Relaxed surfaces of Y2SnOSBa (P4/nmm)

Miller indices refer to the conventional cell with roughly a = 4.5 Å, c = 15.2 Å. A slab's termination, or an adsorbate's site, needn't be the most stable one. Unless it was free, the lattice is the bulk crystal's, which may come from another functional.

A (001) slab (2 Ba, 2 O, 2 S, 2 Sn and 4 Y atoms), relaxed in r2SCAN+rVV10:
12
Lattice="4.4793 0 0 0 4.4793 0 0 0 27.8131" pbc="T T F"
Ba 3.359 3.359 7.938
S 1.12 1.12 8.127
Y 1.12 1.12 10.949
Sn 3.359 3.359 11.324
O 1.12 1.12 13.238
Y 3.359 1.12 13.907
Y 1.12 3.359 13.907
O 3.359 3.359 14.576
Sn 1.12 1.12 16.49
Y 3.359 3.359 16.864
S 3.359 3.359 19.686
Ba 1.12 1.12 19.875

A (001) slab with Ba2Sn2Y4O2 beyond the crystal's formula (8 Ba, 8 O, 6 S, 8 Sn and 16 Y atoms), relaxed in r2SCAN+rVV10:
46
Lattice="4.4793 0 0 0 8.9586 0 0 0 42.9286" pbc="T T F"
Ba 3.359 1.04 7.881
Ba 3.359 5.682 7.88
S 1.12 7.84 8.106
Y 1.12 7.841 10.972
Y 1.12 3.362 11.054
Sn 3.359 1.137 11.287
Sn 3.359 5.586 11.286
O 1.12 7.84 13.238
O 1.12 3.361 13.258
Y 1.12 1.113 13.936
Y 3.359 3.36 13.947
Y 1.12 5.609 13.937
Y 3.359 7.84 13.918
O 3.359 1.116 14.572
O 3.359 5.604 14.572
Sn 1.12 3.36 16.497
Sn 1.12 7.84 16.494
Y 3.359 1.117 16.877
Y 3.359 5.603 16.877
S 3.359 1.12 19.749
S 3.359 5.6 19.749
Ba 1.12 3.36 19.92
Ba 1.12 7.839 19.919
Ba 3.359 1.119 23.008
Ba 3.359 5.599 23.01
S 1.12 3.36 23.18
S 1.12 7.838 23.18
Y 1.12 3.362 26.052
Y 1.12 7.835 26.052
Sn 3.359 1.119 26.432
Sn 3.359 5.598 26.435
O 1.12 3.363 28.357
O 1.12 7.833 28.357
Y 1.12 1.119 28.981
Y 3.359 3.366 28.992
Y 1.12 5.598 29.01
Y 3.359 7.829 28.992
O 3.359 1.118 29.671
O 3.359 5.598 29.691
Sn 1.12 3.343 31.642
Sn 1.12 7.852 31.642
Y 3.359 1.118 31.875
Y 3.359 5.597 31.957
S 3.359 5.598 34.822
Ba 1.12 3.439 35.048
Ba 1.12 7.756 35.049
